Relaxed surfaces of Ca5Bi3 (P63/mcm)

Miller indices refer to the conventional cell with roughly a = 9.1 Å, c = 7.0 Å. A slab's termination, or an adsorbate's site, needn't be the most stable one. Unless it was free, the lattice is the bulk crystal's, which may come from another functional.

A (0001) slab with C added as an adsorbate (12 Bi, 1 C and 20 Ca atoms, net moment 1.7 μB), relaxed in RPBE with the first 25 atoms held:
33
Lattice="9.3618 0 0 -4.6809 8.1076 0 0 0 29.5242" pbc="T T F"
Ca 4.681 2.703 6.461
Bi 5.729 0.074 7.937
Bi 1.88 3.109 7.937
Bi 6.433 4.925 7.937
Ca -1.172 2.078 8.452
Ca 3.467 6.054 8.452
Ca -2.296 8.083 8.452
Ca 0 5.405 9.622
Ca 4.681 2.703 9.934
Ca 7.026 0.015 11.703
Ca 1.181 2.015 11.703
Bi -1.806 3.192 11.706
Bi 2.82 4.948 11.706
Ca 5.836 6.077 11.703
Bi -1.014 8.076 11.706
Ca 0 5.405 13.449
Ca 4.681 2.703 13.576
Bi 5.695 0.032 15.318
Ca -1.155 2.031 15.321
Bi 1.861 3.16 15.318
Bi 6.487 4.916 15.318
Ca 3.5 6.092 15.321
Ca -2.345 8.092 15.321
Ca 0 5.405 17.09
Ca 4.681 2.703 17.402
Ca 1.212 2.22 18.646
Ca -3.157 6.131 18.677
C -0.755 6.882 18.705
Ca 1.678 7.999 18.757
Bi 7.574 3.006 18.961
Bi 2.959 5.082 18.957
Bi 3.448 0.493 20.171
Ca -0.034 5.424 20.436

A (0001) slab with C added as an adsorbate (12 Bi, 1 C and 20 Ca atoms, net moment 1 μB), relaxed in RPBE with the first 25 atoms held:
33
Lattice="9.3618 0 0 -4.6809 8.1076 0 0 0 29.5242" pbc="T T F"
Ca 4.681 2.703 6.461
Bi 5.729 0.074 7.937
Bi 1.88 3.109 7.937
Bi 6.433 4.925 7.937
Ca -1.172 2.078 8.452
Ca 3.467 6.054 8.452
Ca -2.296 8.083 8.452
Ca 0 5.405 9.622
Ca 4.681 2.703 9.934
Ca 7.026 0.015 11.703
Ca 1.181 2.015 11.703
Bi -1.806 3.192 11.706
Bi 2.82 4.948 11.706
Ca 5.836 6.077 11.703
Bi -1.014 8.076 11.706
Ca 0 5.405 13.449
Ca 4.681 2.703 13.576
Bi 5.695 0.032 15.318
Ca -1.155 2.031 15.321
Bi 1.861 3.16 15.318
Bi 6.487 4.916 15.318
Ca 3.5 6.092 15.321
Ca -2.345 8.092 15.321
Ca 0 5.405 17.09
Ca 4.681 2.703 17.402
C 4.68 8.107 16.837
Ca 7.224 0.014 18.347
Ca 1.08 1.841 18.346
Ca 5.737 6.249 18.35
Bi -1.805 3.239 18.982
Bi 2.782 4.923 18.986
Bi -0.974 8.052 18.982
Ca 0.001 5.406 20.464

A (0001) slab with O added as an adsorbate (12 Bi, 20 Ca and 1 O atoms), relaxed in RPBE with the first 25 atoms held:
33
Lattice="9.3618 0 0 -4.6809 8.1076 0 0 0 29.5242" pbc="T T F"
Ca 4.681 2.703 6.461
Bi 5.729 0.074 7.937
Bi 1.88 3.109 7.937
Bi 6.433 4.925 7.937
Ca -1.172 2.078 8.452
Ca 3.467 6.054 8.452
Ca -2.296 8.083 8.452
Ca 0 5.405 9.622
Ca 4.681 2.703 9.934
Ca 7.026 0.015 11.703
Ca 1.181 2.015 11.703
Bi -1.806 3.192 11.706
Bi 2.82 4.948 11.706
Ca 5.836 6.077 11.703
Bi -1.014 8.076 11.706
Ca 0 5.405 13.449
Ca 4.681 2.703 13.576
Bi 5.695 0.032 15.318
Ca -1.155 2.031 15.321
Bi 1.861 3.16 15.318
Bi 6.487 4.916 15.318
Ca 3.5 6.092 15.321
Ca -2.345 8.092 15.321
Ca 0 5.405 17.09
Ca 4.681 2.703 17.402
Ca 1.334 2.339 18.749
Bi 2.858 5.222 18.736
Ca 5.911 5.838 18.715
Bi -1.312 8.066 18.713
Bi -1.681 3.134 19.001
Ca 6.665 0.138 20.062
Ca 0.027 5.64 20.948
O 1.119 7.187 21.552

A (0001) slab with O added as an adsorbate (12 Bi, 20 Ca and 1 O atoms, net moment 0.1 μB), relaxed in RPBE with the first 25 atoms held:
33
Lattice="9.3618 0 0 -4.6809 8.1076 0 0 0 29.5242" pbc="T T F"
Ca 4.681 2.703 6.461
Bi 5.729 0.074 7.937
Bi 1.88 3.109 7.937
Bi 6.433 4.925 7.937
Ca -1.172 2.078 8.452
Ca 3.467 6.054 8.452
Ca -2.296 8.083 8.452
Ca 0 5.405 9.622
Ca 4.681 2.703 9.934
Ca 7.026 0.015 11.703
Ca 1.181 2.015 11.703
Bi -1.806 3.192 11.706
Bi 2.82 4.948 11.706
Ca 5.836 6.077 11.703
Bi -1.014 8.076 11.706
Ca 0 5.405 13.449
Ca 4.681 2.703 13.576
Bi 5.695 0.032 15.318
Ca -1.155 2.031 15.321
Bi 1.861 3.16 15.318
Bi 6.487 4.916 15.318
Ca 3.5 6.092 15.321
Ca -2.345 8.092 15.321
Ca 0 5.405 17.09
Ca 4.681 2.703 17.402
Bi -0.978 2.817 19.06
Bi 2.73 5.852 19.06
Bi -1.752 7.546 19.06
O 4.681 2.703 19.552
Ca 5.961 0.797 19.734
Ca 2.391 2.546 19.734
Ca 5.691 4.764 19.734
Ca 0 5.405 20.579

A (0001) slab with O added as an adsorbate (12 Bi, 20 Ca and 1 O atoms), relaxed in RPBE with the first 25 atoms held:
33
Lattice="9.3618 0 0 -4.6809 8.1076 0 0 0 29.5242" pbc="T T F"
Ca 4.681 2.703 6.461
Bi 5.729 0.074 7.937
Bi 1.88 3.109 7.937
Bi 6.433 4.925 7.937
Ca -1.172 2.078 8.452
Ca 3.467 6.054 8.452
Ca -2.296 8.083 8.452
Ca 0 5.405 9.622
Ca 4.681 2.703 9.934
Ca 7.026 0.015 11.703
Ca 1.181 2.015 11.703
Bi -1.806 3.192 11.706
Bi 2.82 4.948 11.706
Ca 5.836 6.077 11.703
Bi -1.014 8.076 11.706
Ca 0 5.405 13.449
Ca 4.681 2.703 13.576
Bi 5.695 0.032 15.318
Ca -1.155 2.031 15.321
Bi 1.861 3.16 15.318
Bi 6.487 4.916 15.318
Ca 3.5 6.092 15.321
Ca -2.345 8.092 15.321
Ca 0 5.405 17.09
Ca 4.681 2.703 17.402
O 9.36 -0.001 17.334
Ca 1.053 1.801 18.348
Ca 7.275 0.011 18.351
Ca 5.714 6.296 18.35
Bi -1.793 3.231 18.961
Bi 2.779 4.939 18.961
Bi -0.987 8.046 18.96
Ca -0.001 5.407 20.451

A (0001) slab (12 Bi and 20 Ca atoms), relaxed in RPBE with the first 25 atoms held:
32
Lattice="9.3618 0 0 -4.6809 8.1076 0 0 0 29.5242" pbc="T T F"
Ca 4.681 2.703 6.461
Bi 5.729 0.074 7.937
Bi 1.88 3.109 7.937
Bi 6.433 4.925 7.937
Ca -1.172 2.078 8.452
Ca 3.467 6.054 8.452
Ca -2.296 8.083 8.452
Ca 0 5.405 9.622
Ca 4.681 2.703 9.934
Ca 7.026 0.015 11.703
Ca 1.181 2.015 11.703
Bi -1.806 3.192 11.706
Bi 2.82 4.948 11.706
Ca 5.836 6.077 11.703
Bi -1.014 8.076 11.706
Ca 0 5.405 13.449
Ca 4.681 2.703 13.576
Bi 5.695 0.032 15.318
Ca -1.155 2.031 15.321
Bi 1.861 3.16 15.318
Bi 6.487 4.916 15.318
Ca 3.5 6.092 15.321
Ca -2.345 8.092 15.321
Ca 0 5.405 17.09
Ca 4.681 2.703 17.402
Ca 6.968 0.025 18.555
Ca 1.214 2.059 18.572
Ca 5.853 6.025 18.572
Bi -1.753 3.18 19.095
Bi 2.799 5.004 19.089
Bi -1.056 8.034 19.088
Ca -0.003 5.407 20.565

A (0001) slab with N added as an adsorbate (12 Bi, 20 Ca and 1 N atoms, net moment 0.9 μB), relaxed in RPBE with the first 25 atoms held:
33
Lattice="9.3618 0 0 -4.6809 8.1076 0 0 0 29.5242" pbc="T T F"
Ca 4.681 2.703 6.461
Bi 5.729 0.074 7.937
Bi 1.88 3.109 7.937
Bi 6.433 4.925 7.937
Ca -1.172 2.078 8.452
Ca 3.467 6.054 8.452
Ca -2.296 8.083 8.452
Ca 0 5.405 9.622
Ca 4.681 2.703 9.934
Ca 7.026 0.015 11.703
Ca 1.181 2.015 11.703
Bi -1.806 3.192 11.706
Bi 2.82 4.948 11.706
Ca 5.836 6.077 11.703
Bi -1.014 8.076 11.706
Ca 0 5.405 13.449
Ca 4.681 2.703 13.576
Bi 5.695 0.032 15.318
Ca -1.155 2.031 15.321
Bi 1.861 3.16 15.318
Bi 6.487 4.916 15.318
Ca 3.5 6.092 15.321
Ca -2.345 8.092 15.321
Ca 0 5.405 17.09
Ca 4.681 2.703 17.402
Ca 1.242 2.214 18.594
Ca -3.095 6.022 18.706
Ca 1.772 7.992 18.715
N -0.844 6.532 18.786
Bi 7.609 2.922 18.943
Bi 2.967 5.072 18.982
Bi 3.536 0.414 19.901
Ca -0.032 5.386 20.476

A (0001) slab with N added as an adsorbate (12 Bi, 20 Ca and 1 N atoms, net moment 0.9 μB), relaxed in RPBE with the first 25 atoms held:
33
Lattice="9.3618 0 0 -4.6809 8.1076 0 0 0 29.5242" pbc="T T F"
Ca 4.681 2.703 6.461
Bi 5.729 0.074 7.937
Bi 1.88 3.109 7.937
Bi 6.433 4.925 7.937
Ca -1.172 2.078 8.452
Ca 3.467 6.054 8.452
Ca -2.296 8.083 8.452
Ca 0 5.405 9.622
Ca 4.681 2.703 9.934
Ca 7.026 0.015 11.703
Ca 1.181 2.015 11.703
Bi -1.806 3.192 11.706
Bi 2.82 4.948 11.706
Ca 5.836 6.077 11.703
Bi -1.014 8.076 11.706
Ca 0 5.405 13.449
Ca 4.681 2.703 13.576
Bi 5.695 0.032 15.318
Ca -1.155 2.031 15.321
Bi 1.861 3.16 15.318
Bi 6.487 4.916 15.318
Ca 3.5 6.092 15.321
Ca -2.345 8.092 15.321
Ca 0 5.405 17.09
Ca 4.681 2.703 17.402
Bi -1.774 3.168 18.37
Ca 1.234 1.918 18.741
Ca 5.865 6.025 18.693
Bi 2.807 5.071 19.109
Bi -0.982 7.896 19.152
Ca 7.229 0.349 19.691
N -0.613 2.124 20.117
Ca -0.125 4.301 20.697

A (0001) slab with N added as an adsorbate (12 Bi, 20 Ca and 1 N atoms, net moment 0.6 μB), relaxed in RPBE with the first 25 atoms held:
33
Lattice="9.3618 0 0 -4.6809 8.1076 0 0 0 29.5242" pbc="T T F"
Ca 4.681 2.703 6.461
Bi 5.729 0.074 7.937
Bi 1.88 3.109 7.937
Bi 6.433 4.925 7.937
Ca -1.172 2.078 8.452
Ca 3.467 6.054 8.452
Ca -2.296 8.083 8.452
Ca 0 5.405 9.622
Ca 4.681 2.703 9.934
Ca 7.026 0.015 11.703
Ca 1.181 2.015 11.703
Bi -1.806 3.192 11.706
Bi 2.82 4.948 11.706
Ca 5.836 6.077 11.703
Bi -1.014 8.076 11.706
Ca 0 5.405 13.449
Ca 4.681 2.703 13.576
Bi 5.695 0.032 15.318
Ca -1.155 2.031 15.321
Bi 1.861 3.16 15.318
Bi 6.487 4.916 15.318
Ca 3.5 6.092 15.321
Ca -2.345 8.092 15.321
Ca 0 5.405 17.09
Ca 4.681 2.703 17.402
N 4.679 8.102 16.924
Ca 7.331 0.003 18.193
Ca 1.02 1.747 18.189
Ca 5.686 6.341 18.194
Bi -1.809 3.244 18.93
Bi 2.772 4.913 18.934
Bi -0.965 8.05 18.928
Ca -0.004 5.406 20.428
